Relaxed structures: amorphous Hf78Si17Al5 oxide

A learned potential made each cell by melting and quenching, and DFT then relaxed it at 0 K.

A cell of the glass, with its volume free (Al2Hf26O65Si5), relaxed in r2SCAN+rVV10:
98
Lattice="10.5186 0 0 0 10.5186 0 0 0 10.5186" pbc="T T T"
Si 9.338 9.327 0.113
Hf 7.162 6.461 0.225
Hf 4.295 8.522 0.185
O 2.358 2.986 0.428
O 2.326 9.528 0.369
O 5.39 10.129 0.363
O 1.24 5.588 0.451
O 8.444 0.093 0.575
Hf 5.552 3.587 0.715
O 10.251 2.906 0.806
O 6.989 2.163 1.147
Al 2.773 4.666 1.21
Hf 9.94 4.815 1.263
O 10.19 8.671 1.293
O 5.996 7.701 1.452
O 0.405 0.587 1.57
O 6.521 5.064 1.587
Hf 8.995 1.785 1.938
O 8.502 6.495 1.887
Hf 1.462 2.151 2.097
O 3.659 8.575 2.222
O 4.148 3.636 2.269
Hf 1.679 9.467 2.345
O 8.651 3.781 2.454
O 1.325 4.253 2.474
O 3.361 5.849 2.554
O 2.757 0.784 2.848
O 1.117 7.515 2.82
Hf 9.526 7.917 3.033
Hf 5.288 8.078 3.212
O 7.698 8.972 3.415
O 7.686 1.273 3.534
Si 4.494 4.801 3.469
Hf 7.547 5.11 3.453
O 10.482 2.145 3.586
Hf 1.638 5.84 3.728
O 9.947 5.982 3.711
O 5.548 6.098 3.725
O 10.434 9.592 3.743
O 5.453 10.172 3.668
O 5.913 3.81 3.982
Si 7.061 10.352 3.97
O 2.453 9.196 4.466
Hf 3.619 0.365 4.708
O 3.398 4.725 4.732
O 8.323 3.92 5.05
O 7.871 6.463 5.059
Hf 6.868 2.548 5.191
O 0.688 4.404 5.275
O 1.822 0.965 5.411
O 5.835 8.018 5.397
O 7.142 0.207 5.578
O 4.846 1.822 5.612
Hf 0.318 2.384 5.603
Hf 0.745 9.608 5.553
O 1.384 6.58 5.658
Hf 9.834 5.869 5.764
Si 6.661 6.809 6.134
O 9.876 8.033 6.143
O 10.03 0.563 6.323
O 4.293 9.722 6.322
Hf 2.438 4.962 6.512
O 1.807 3.026 6.885
O 5.984 5.622 6.946
Hf 6.339 9.559 6.964
O 6.693 2.99 7.143
O 3.548 6.716 7.168
Al 3.343 8.483 7.219
O 9.561 2.94 7.255
O 7.301 7.776 7.325
O 1.703 9.194 7.335
O 8.983 5.813 7.579
Hf 4.839 2.142 7.668
O 3.876 3.972 7.868
Hf 9.238 8.019 8.081
O 8.171 9.953 8.052
O 5.875 0.484 8.2
Hf 9.448 1.055 8.215
Hf 8.09 4.061 8.359
O 1.577 5.037 8.489
O 3.174 1.327 8.566
Hf 4.669 5.774 8.706
O 3.778 9.194 8.787
Hf 2.049 2.98 8.931
O 0.742 1.465 9.016
O 0.367 7.279 9.004
Hf 1.985 10.238 9.086
O 8.169 2.189 9.243
O 10.269 9.733 9.319
O 6.446 4.818 9.493
Si 1.521 6.328 9.531
O 5.644 7.312 9.557
O 5.345 2.376 9.67
O 3.002 6.953 9.718
Hf 6.652 0.846 10.112
O 8.84 5.059 10.142
O 8.377 8.099 10.058
O 4.055 4.825 10.462

A cell of the glass, with its volume free (Al2Hf26O65Si5), relaxed in r2SCAN+rVV10:
98
Lattice="10.726 0 0 0 10.726 0 0 0 10.726" pbc="T T T"
Si 0.703 9.354 0.003
Hf 3.39 3.183 0.122
O 10.282 8.212 0.137
O 2.892 5.343 0.263
O 7.864 5.962 0.367
O 8.387 0.093 0.529
O 9.753 2.508 0.488
O 6.667 2.011 0.671
O 7.213 8.668 0.712
O 2.098 8.879 0.708
Hf 0.758 1.73 0.873
O 0.149 10.49 1.043
O 4.801 10.377 1.052
O 2.775 1.182 1.325
Hf 9.025 9.057 1.416
Hf 1.149 5.37 1.502
Hf 4.622 5.755 1.479
O 4.113 7.787 1.683
Hf 8.61 1.651 1.849
O 1.569 3.418 1.832
O 4.455 3.643 1.834
Si 3.837 0.341 2.203
Hf 8.205 5.503 2.296
O 7.869 3.49 2.459
O 0.763 7.018 2.601
O 10.171 4.755 2.677
O 6.229 5.5 2.712
O 8.907 7.424 2.738
O 3.061 5.77 2.845
Hf 2.488 8.047 2.835
O 10.421 1.674 2.925
Hf 5.963 2.852 2.924
O 9.085 10.34 3.014
O 7.066 1.084 3.187
O 4.476 1.365 3.304
O 3.329 9.928 3.27
O 0.782 9.118 3.783
Hf 0.445 3.384 3.881
Al 10.273 7.726 3.926
O 6.142 9.154 4.195
Hf 7.64 10.329 4.432
Hf 0.023 0.067 4.48
O 1.504 1.531 4.594
O 3.307 7.55 4.611
O 1.467 4.926 4.843
O 6.097 3.005 4.861
O 3.603 3.446 4.944
Hf 3.419 5.413 4.912
O 9.236 8.92 5.025
Hf 3.404 1.538 5.217
Hf 4.425 9.173 5.183
O 9.9 3.277 5.283
O 10.299 6.649 5.311
O 8.937 0.689 5.617
O 5.423 5.328 5.89
O 5.047 0.382 6.039
O 2.779 9.977 6.076
Si 6.198 3.813 6.229
O 7.501 7.041 6.221
O 7.7 4.205 6.503
Hf 0.851 5.723 6.632
O 5.046 7.941 6.576
O 0.327 10.508 6.593
Si 6.038 6.686 6.694
Hf 9.239 7.772 6.834
O 2.894 5.831 6.908
Si 9.54 0.213 7.123
O 3.004 1.787 7.247
Hf 9.381 3.411 7.188
O 0.742 3.734 7.428
O 0.635 7.679 7.377
O 5.606 3.053 7.55
O 9.782 5.51 7.621
O 8.781 9.618 7.617
Hf 1.88 9.255 7.716
Hf 4.659 0.806 8.048
O 9.514 1.57 7.972
Al 1.98 2.839 8.242
O 5.87 6.227 8.257
O 8.483 7.287 8.83
O 6.578 0.951 8.894
O 3.087 4.018 8.871
Hf 3.847 5.817 8.928
O 3.479 10.142 8.853
O 2.921 7.657 8.991
O 8.233 3.847 9.127
O 0.832 9.95 9.259
Hf 6.418 2.991 9.549
O 5.769 9.178 9.462
Hf 9.235 5.533 9.583
O 4.498 1.913 9.792
O 1.648 2.275 9.897
Hf 6.807 7.49 9.851
O 5.195 4.426 10.277
O 4.956 6.886 10.434
Hf 3.914 8.713 10.449
O 0.154 5.392 10.559
Hf 6.517 10.722 10.679
